Relaxed point defects in Mg2SSe (Pmc21)

Each is one defect in a periodic cell, named by the atoms that it adds and removes. Nearby atoms may have rearranged, and its site needn't be the most stable one. Unless it was free, the lattice is the bulk crystal's, which may come from another functional.

Li in place of one Mg atom (LiMg23S12Se12, charge +2, atomic moments summing to 0.6 μB), relaxed in r2SCAN:
48
Lattice="0 7.1439 -6.6304 0 7.1439 6.6304 12.3775 0 0" pbc="T T T"
Se 6.174 5.967 -4.111
Se 10.32 5.973 -4.101
S 8.255 9.548 -4.104
S 4.179 9.582 -4.126
S 12.33 9.589 -4.111
Se 2.057 6 -3.713
Mg 2.066 8.58 -3.593
Mg 6.205 8.439 -3.332
Mg 10.304 8.444 -3.32
Mg 4.203 4.64 -3.19
Mg 12.29 4.642 -3.185
Mg 8.248 4.729 -3.182
Se 2.072 7.986 -1.046
S 3.158 11.571 -0.952
S 1.032 11.578 -0.934
Se 6.224 1.287 -0.849
Se 10.282 1.291 -0.848
S 4.223 4.71 -0.767
S 12.28 4.708 -0.762
Se 6.181 8.422 -0.762
Se 10.344 8.431 -0.751
S 8.239 11.891 -0.805
Se 2.062 1.272 -0.714
S 8.255 4.872 -0.735
Mg 2.062 5.624 -0.138
Mg 6.183 5.949 0.029
Mg 10.326 5.954 0.038
Mg 0.177 9.381 0.034
Mg 3.977 9.371 0.029
Mg 4.159 2.44 0.062
Mg 12.345 2.439 0.076
Mg 8.253 2.576 0.076
Mg 8.257 9.62 0.134
Mg 6.491 13.29 0.052
Mg 9.96 13.31 0.071
Li 2.106 13.366 0.31
Se 2.067 6.075 2.367
S 0.054 9.557 2.476
S 4.077 9.553 2.47
Se 6.145 5.943 2.622
Se 10.37 5.941 2.634
S 8.253 9.59 2.559
Mg 6.175 8.438 3.199
Mg 10.332 8.439 3.2
Mg 0.153 4.741 3.274
Mg 3.991 4.736 3.251
Mg 8.255 4.706 3.347
Mg 2.065 8.44 3.37
